Relaxed point defects in GeSi2Se6 (Fdd2)

Each is one defect in a periodic cell, named by the atoms that it adds and removes. Nearby atoms may have rearranged, and its site needn't be the most stable one. Unless it was free, the lattice is the bulk crystal's, which may come from another functional.

Se in place of one Si atom (Ge6Se37Si11, charge +1, atomic moments summing to 0.7 μB), loosely relaxed in r2SCAN+rVV10:
54
Lattice="11.9977 0 0 5.9989 0 -10.7364 5.9989 11.7332 0" pbc="T T T"
Si 10.671 8.441 -10.709
Se 11.331 6.452 -9.845
Se 12.795 3.02 -9.396
Si 10.578 2.512 -9.327
Se 17.307 8.762 -9.331
Se 6.395 1.707 -9.234
Se 11.282 10.024 -9.219
Ge 9.153 5.907 -9.128
Si 19.518 8.972 -8.842
Se 10.078 0.422 -8.586
Se 20.076 11.084 -8.223
Se 9.226 3.823 -8.008
Se 14.215 8.869 -7.622
Se 15.646 2.927 -7.47
Se 8.338 7.376 -7.436
Si 13.403 3.25 -7.184
Si 16.437 8.521 -7.219
Ge 17.983 11.691 -7.227
Se 16.892 6.393 -6.557
Se 12.872 5.339 -6.449
Se 11.207 8.861 -5.82
Se 12.457 1.764 -5.735
Se 6.619 2.934 -5.681
Se 17.287 9.999 -5.701
Si 13.44 9.187 -5.486
Ge 14.902 5.951 -5.352
Si 4.377 2.714 -5.305
Se 13.878 11.33 -4.845
Se 3.837 0.665 -4.464
Se 9.633 2.966 -4.031
Se 8.255 8.873 -3.99
Se 14.342 7.773 -3.933
Se 15.574 4.26 -3.828
Si 10.491 8.532 -3.672
Si 7.414 3.266 -3.56
Ge 5.933 0.031 -3.543
Se 10.972 6.382 -3.077
Se 6.942 5.353 -2.816
Se 12.749 2.895 -2.439
Se 17.305 8.729 -2.14
Se 11.428 9.928 -2.115
Se 6.646 1.739 -1.997
Si 10.492 2.608 -1.935
Ge 9.04 5.841 -1.795
Si 7.552 9.081 -1.824
Se 10.062 0.421 -1.447
Se 8.016 11.156 -1.023
Se 3.937 2.657 -0.815
Se 9.778 4.08 -0.344
Se 13.708 5.956 -0.301
Se 8.508 7.639 -0.326
Se 14.338 8.604 -0.283
Se 13.599 3.332 -0.244
Ge 17.928 11.73 -0.016

Se in place of one Ge atom (Ge5Se37Si12, charge +2), loosely relaxed in r2SCAN+rVV10:
54
Lattice="11.9977 0 0 5.9989 0 -10.7364 5.9989 11.7332 0" pbc="T T T"
Se 10.857 6.352 -10.657
Se 18.912 5.204 -10.238
Se 12.736 2.891 -9.386
Se 17.284 8.746 -9.392
Se 6.667 1.586 -9.216
Ge 9.008 5.835 -9.24
Se 11.282 9.959 -9.217
Si 19.506 9.143 -9.128
Si 10.5 2.618 -9.046
Se 20.005 11.199 -8.296
Se 9.967 0.569 -8.215
Se 8.672 7.702 -7.794
Se 9.606 4.176 -7.646
Se 14.278 8.843 -7.599
Se 15.737 2.841 -7.548
Si 13.495 3.217 -7.241
Si 16.52 8.51 -7.24
Ge 12.006 0.007 -7.137
Se 13.014 5.368 -6.667
Se 17.006 6.385 -6.593
Se 6.698 2.806 -5.801
Se 11.28 8.971 -5.752
Se 12.669 1.77 -5.668
Se 17.36 9.963 -5.687
Si 4.448 2.674 -5.381
Ge 14.99 5.888 -5.45
Si 13.546 9.089 -5.449
Se 14.073 11.192 -4.718
Se 3.979 0.728 -4.269
Se 9.806 3.06 -4.139
Se 8.256 8.842 -4
Se 15.537 4.15 -3.927
Se 14.424 7.636 -3.943
Si 7.596 3.31 -3.785
Si 10.495 8.542 -3.653
Ge 12.074 11.647 -3.549
Se 10.993 6.417 -3.05
Se 6.941 5.323 -3.029
Se 12.565 2.366 -2.096
Se 17.353 9.325 -2.124
Se 7.019 1.699 -1.98
Se 11.264 9.991 -2.013
Si 10.296 2.67 -1.939
Ge 8.984 5.885 -1.9
Si 7.632 9.099 -1.827
Se 9.147 0.716 -1.429
Se 8.419 10.993 -0.78
Se 14.214 8.964 -0.568
Se 3.709 2.823 -0.472
Se 9.668 4.198 -0.386
Se 8.322 7.53 -0.347
Si 13.459 3.074 -0.076
Si 16.425 8.572 -0.149
Se 6.158 11.574 -0.07

Se in place of one Ge atom (Ge5Se37Si12, charge +1, atomic moments summing to 0.7 μB), loosely relaxed in r2SCAN+rVV10:
54
Lattice="11.9977 0 0 5.9989 0 -10.7364 5.9989 11.7332 0" pbc="T T T"
Se 10.914 6.369 -10.49
Se 18.91 5.242 -10.225
Se 12.706 2.92 -9.393
Se 17.272 8.777 -9.436
Se 6.624 1.603 -9.271
Se 11.341 9.995 -9.284
Ge 8.98 5.854 -9.173
Si 19.501 9.127 -9.121
Si 10.474 2.631 -9.035
Se 19.986 11.224 -8.387
Se 9.951 0.565 -8.229
Se 8.532 7.664 -7.696
Se 15.713 2.879 -7.586
Se 9.578 4.167 -7.604
Se 14.302 8.886 -7.603
Si 13.477 3.234 -7.252
Si 16.536 8.507 -7.279
Ge 12.006 0.004 -7.179
Se 17.001 6.368 -6.655
Se 12.995 5.374 -6.625
Se 6.675 2.875 -5.795
Se 11.333 8.832 -5.789
Se 12.637 1.771 -5.703
Se 17.449 9.924 -5.739
Ge 15.006 5.885 -5.457
Si 4.431 2.651 -5.421
Si 13.575 9.112 -5.443
Se 14.039 11.208 -4.676
Se 3.943 0.599 -4.548
Se 9.722 2.947 -4.026
Se 14.502 7.659 -3.955
Se 8.308 8.791 -3.995
Se 15.546 4.135 -3.94
Si 7.494 3.249 -3.695
Si 10.548 8.514 -3.666
Ge 6.019 0.012 -3.554
Se 7 5.374 -3.072
Se 11.049 6.412 -2.974
Se 17.39 9.254 -2.155
Se 6.726 1.774 -2.058
Se 12.593 2.495 -2.123
Se 11.327 9.989 -2.07
Ge 9.007 5.875 -1.878
Si 10.299 2.592 -1.833
Si 7.681 9.106 -1.819
Se 9.47 0.666 -1.023
Se 8.43 11.03 -0.868
Se 3.697 2.852 -0.457
Se 14.245 8.897 -0.544
Se 9.621 4.185 -0.355
Se 8.333 7.531 -0.331
Si 4.473 8.561 -0.16
Se 18.046 11.642 -0.174
Si 13.453 3.112 -0.081

Si in place of one Se atom (Ge6Se35Si13, charge -2), loosely relaxed in r2SCAN+rVV10:
54
Lattice="11.9977 0 0 5.9989 0 -10.7364 5.9989 11.7332 0" pbc="T T T"
Ge 6.197 0.204 -10.641
Se 19.056 5.52 -10.347
Se 11.054 6.475 -10.062
Se 11.705 9.94 -9.401
Se 12.54 2.486 -9.283
Se 17.415 9.035 -9.219
Si 10.232 2.599 -9.149
Si 6.932 1.814 -8.986
Ge 8.983 5.92 -9.035
Si 19.689 9.182 -8.826
Se 9.045 0.764 -8.579
Se 20.332 11.025 -7.794
Se 15.684 2.788 -7.689
Se 9.605 4.161 -7.586
Se 14.345 8.728 -7.566
Se 8.381 7.517 -7.422
Ge 17.945 11.719 -7.345
Si 13.418 3.049 -7.195
Si 16.596 8.566 -7.107
Se 13.032 5.284 -6.826
Se 17.049 6.357 -6.652
Se 11.328 8.808 -5.851
Se 6.738 2.826 -5.823
Se 12.672 1.696 -5.587
Si 4.484 2.539 -5.56
Ge 15.004 5.791 -5.576
Se 17.284 9.985 -5.538
Si 13.568 9.021 -5.441
Se 4.002 0.469 -4.744
Se 14.103 11.103 -4.672
Se 8.272 8.821 -4.157
Se 15.57 4.023 -4.082
Se 9.676 2.849 -3.961
Se 14.356 7.448 -3.978
Si 7.437 3.185 -3.651
Si 10.497 8.491 -3.737
Ge 12.039 11.682 -3.624
Se 6.933 5.344 -3.086
Se 10.929 6.338 -3.119
Se 17.236 8.744 -2.285
Se 12.623 3.05 -2.186
Se 11.419 9.88 -2.18
Se 6.586 1.721 -2.112
Si 7.47 9.175 -2.027
Ge 8.922 5.932 -1.903
Si 10.42 2.68 -1.783
Se 7.847 11.337 -1.582
Se 9.994 0.683 -0.806
Se 3.747 3.162 -0.574
Se 8.44 7.777 -0.477
Se 9.417 4.187 -0.374
Se 14.374 8.958 -0.287
Si 4.618 8.575 -0.088
Si 13.513 3.296 -0.048

Si in place of one Se atom (Ge6Se35Si13, charge -1, atomic moments summing to 0.5 μB), relaxed in r2SCAN+rVV10:
54
Lattice="11.9977 0 0 5.9989 0 -10.7364 5.9989 11.7332 0" pbc="T T T"
Ge 6.109 0.075 -10.628
Se 19.007 5.506 -10.243
Se 11.028 6.428 -10.126
Se 11.616 9.868 -9.36
Se 12.558 2.566 -9.322
Se 17.388 8.986 -9.256
Si 7.102 1.701 -9.162
Si 10.277 2.666 -9.097
Ge 8.993 5.941 -9.007
Si 19.655 9.185 -8.88
Se 9.123 0.766 -8.482
Se 20.29 11.069 -7.897
Se 15.725 2.788 -7.685
Se 14.345 8.749 -7.569
Se 9.628 4.203 -7.537
Se 8.404 7.581 -7.435
Ge 17.928 11.711 -7.37
Si 13.453 3.06 -7.232
Si 16.597 8.562 -7.127
Se 13.094 5.291 -6.866
Se 17.065 6.375 -6.616
Se 6.717 2.869 -5.828
Se 11.32 8.812 -5.848
Se 12.644 1.709 -5.647
Ge 15.018 5.803 -5.556
Se 17.322 10.002 -5.579
Si 4.472 2.548 -5.534
Si 13.56 9.028 -5.442
Se 3.997 0.464 -4.757
Se 14.093 11.111 -4.672
Se 15.535 4.019 -4.062
Se 8.271 8.854 -4.131
Se 14.349 7.463 -3.976
Se 9.701 2.841 -3.922
Si 7.456 3.19 -3.665
Si 10.499 8.499 -3.731
Ge 12.026 11.673 -3.625
Se 6.939 5.34 -3.087
Se 10.936 6.345 -3.119
Se 17.226 8.754 -2.299
Se 12.651 2.98 -2.159
Se 11.399 9.892 -2.162
Se 6.569 1.737 -2.141
Si 7.457 9.161 -2.007
Ge 8.934 5.923 -1.911
Si 10.428 2.678 -1.74
Se 7.832 11.331 -1.501
Se 9.946 0.699 -0.724
Se 3.757 3.142 -0.536
Se 8.423 7.752 -0.482
Se 9.457 4.208 -0.353
Se 14.335 8.919 -0.337
Si 13.528 3.361 -0.059
Si 4.571 8.532 -0.122

Ge in place of one Se atom (Ge7Se35Si12, charge -2), loosely relaxed in r2SCAN+rVV10:
54
Lattice="11.9977 0 0 5.9989 0 -10.7364 5.9989 11.7332 0" pbc="T T T"
Ge 6.186 0.169 -10.643
Se 19.053 5.53 -10.379
Se 11.04 6.434 -10.108
Se 11.698 9.895 -9.416
Se 12.539 2.523 -9.28
Se 17.427 9.049 -9.219
Si 10.223 2.584 -9.138
Ge 8.973 5.919 -9.056
Ge 6.878 1.822 -8.913
Si 19.704 9.192 -8.837
Se 9.101 0.73 -8.548
Se 20.361 11.032 -7.809
Se 15.681 2.822 -7.663
Se 9.579 4.164 -7.6
Se 14.35 8.747 -7.574
Se 8.394 7.522 -7.44
Ge 17.967 11.729 -7.367
Si 13.409 3.071 -7.191
Si 16.601 8.588 -7.107
Se 13.028 5.303 -6.809
Se 17.048 6.378 -6.644
Se 11.324 8.818 -5.86
Se 6.715 2.842 -5.784
Se 12.671 1.703 -5.594
Ge 15.001 5.816 -5.565
Si 4.461 2.561 -5.525
Si 13.564 9.041 -5.453
Se 17.289 10.014 -5.545
Se 3.982 0.488 -4.716
Se 14.088 11.128 -4.694
Se 8.276 8.812 -4.156
Se 15.558 4.058 -4.056
Se 9.668 2.844 -3.964
Se 14.352 7.481 -3.978
Si 10.501 8.484 -3.745
Si 7.436 3.183 -3.624
Ge 12.029 11.683 -3.621
Se 10.94 6.33 -3.132
Se 6.939 5.338 -3.049
Se 17.248 8.715 -2.301
Se 12.632 3.029 -2.205
Se 11.42 9.871 -2.183
Se 6.583 1.71 -2.097
Si 7.477 9.16 -2.024
Ge 8.947 5.917 -1.894
Si 10.431 2.654 -1.794
Se 7.857 11.321 -1.567
Se 9.995 0.646 -0.845
Se 3.738 3.134 -0.57
Se 8.459 7.766 -0.478
Se 9.445 4.163 -0.374
Se 14.372 8.955 -0.303
Si 13.502 3.301 -0.062
Si 4.611 8.543 -0.11

Ge in place of one Se atom (Ge7Se35Si12, charge -1, atomic moments summing to 0.6 μB), loosely relaxed in r2SCAN+rVV10:
54
Lattice="11.9977 0 0 5.9989 0 -10.7364 5.9989 11.7332 0" pbc="T T T"
Ge 6.169 0.132 -10.604
Se 19.037 5.477 -10.304
Se 11.034 6.418 -10.132
Se 12.607 2.55 -9.354
Se 11.595 9.886 -9.372
Se 17.368 9.021 -9.281
Si 10.305 2.616 -9.123
Ge 8.99 5.903 -9.043
Ge 6.994 1.723 -8.86
Si 19.636 9.133 -8.911
Se 9.328 0.713 -8.417
Se 20.242 11.075 -7.954
Se 15.736 2.808 -7.678
Se 9.621 4.163 -7.574
Se 14.326 8.772 -7.606
Se 8.391 7.551 -7.459
Si 13.463 3.106 -7.288
Si 16.566 8.557 -7.175
Ge 17.989 11.704 -7.235
Se 13.069 5.319 -6.875
Se 17.066 6.397 -6.617
Se 11.297 8.795 -5.88
Se 6.735 2.889 -5.778
Se 12.594 1.765 -5.68
Ge 15.002 5.827 -5.565
Se 17.276 10.021 -5.602
Si 4.49 2.57 -5.524
Si 13.53 9.051 -5.477
Se 14.038 11.152 -4.751
Se 3.986 0.494 -4.741
Se 15.511 4.04 -4.077
Se 8.265 8.829 -4.14
Se 14.353 7.509 -4
Se 9.68 2.846 -3.924
Si 10.492 8.483 -3.754
Si 7.448 3.196 -3.61
Ge 12.016 11.695 -3.621
Se 10.928 6.338 -3.123
Se 6.935 5.34 -3.025
Se 17.247 8.74 -2.296
Se 12.629 3.003 -2.156
Se 11.422 9.877 -2.202
Se 6.578 1.714 -2.101
Si 7.478 9.162 -2.001
Ge 8.943 5.923 -1.877
Si 10.423 2.673 -1.746
Se 7.864 11.315 -1.502
Se 9.98 0.678 -0.766
Se 3.739 3.098 -0.547
Se 8.451 7.766 -0.463
Se 14.337 8.912 -0.351
Se 9.461 4.201 -0.333
Si 4.584 8.528 -0.118
Si 13.506 3.26 -0.015

Ge in place of one Si atom (Ge7Se36Si11, charge -2), loosely relaxed in r2SCAN+rVV10:
54
Lattice="11.9977 0 0 5.9989 0 -10.7364 5.9989 11.7332 0" pbc="T T T"
Se 10.868 6.219 -10.422
Se 18.868 5.361 -10.015
Se 11.7 9.709 -9.553
Se 6.255 1.642 -9.352
Se 12.539 2.608 -9.159
Se 17.513 9.178 -9.162
Ge 8.971 5.875 -9.015
Si 19.85 9.311 -8.902
Si 10.235 2.513 -8.78
Se 20.672 11.123 -8.042
Se 9.427 0.74 -7.804
Se 14.369 8.834 -7.555
Se 15.646 3.033 -7.544
Se 8.521 7.612 -7.519
Ge 12.01 0.012 -7.37
Se 9.65 4.283 -7.435
Si 13.389 3.143 -7.073
Si 16.63 8.673 -7.078
Se 12.969 5.363 -6.618
Se 17.026 6.45 -6.637
Se 6.67 2.874 -5.856
Se 11.343 8.939 -5.839
Se 12.737 1.719 -5.502
Ge 15.004 5.901 -5.49
Se 17.288 10.075 -5.497
Si 4.431 2.672 -5.438
Si 13.585 9.136 -5.441
Se 3.925 0.582 -4.678
Se 14.075 11.205 -4.628
Se 9.691 2.873 -4.139
Se 8.314 8.825 -4.147
Se 15.646 4.202 -3.93
Se 14.354 7.598 -3.939
Si 7.469 3.227 -3.741
Si 10.544 8.53 -3.733
Ge 5.985 0.015 -3.615
Se 11.04 6.368 -3.157
Se 7.02 5.38 -3.124
Se 17.305 8.629 -2.388
Se 12.681 2.933 -2.329
Se 6.582 1.835 -2.165
Se 11.349 9.961 -2.144
Si 10.455 2.572 -2
Ge 9.044 5.867 -1.959
Si 7.519 9.08 -2.01
Se 7.902 11.262 -1.466
Se 9.931 0.434 -1.373
Se 9.54 4.048 -0.488
Se 8.517 7.676 -0.489
Se 14.322 8.862 -0.406
Se 3.661 2.831 -0.265
Si 4.54 8.389 -0.249
Ge 17.925 11.641 -0.184
Ge 13.34 3.18 -0.054
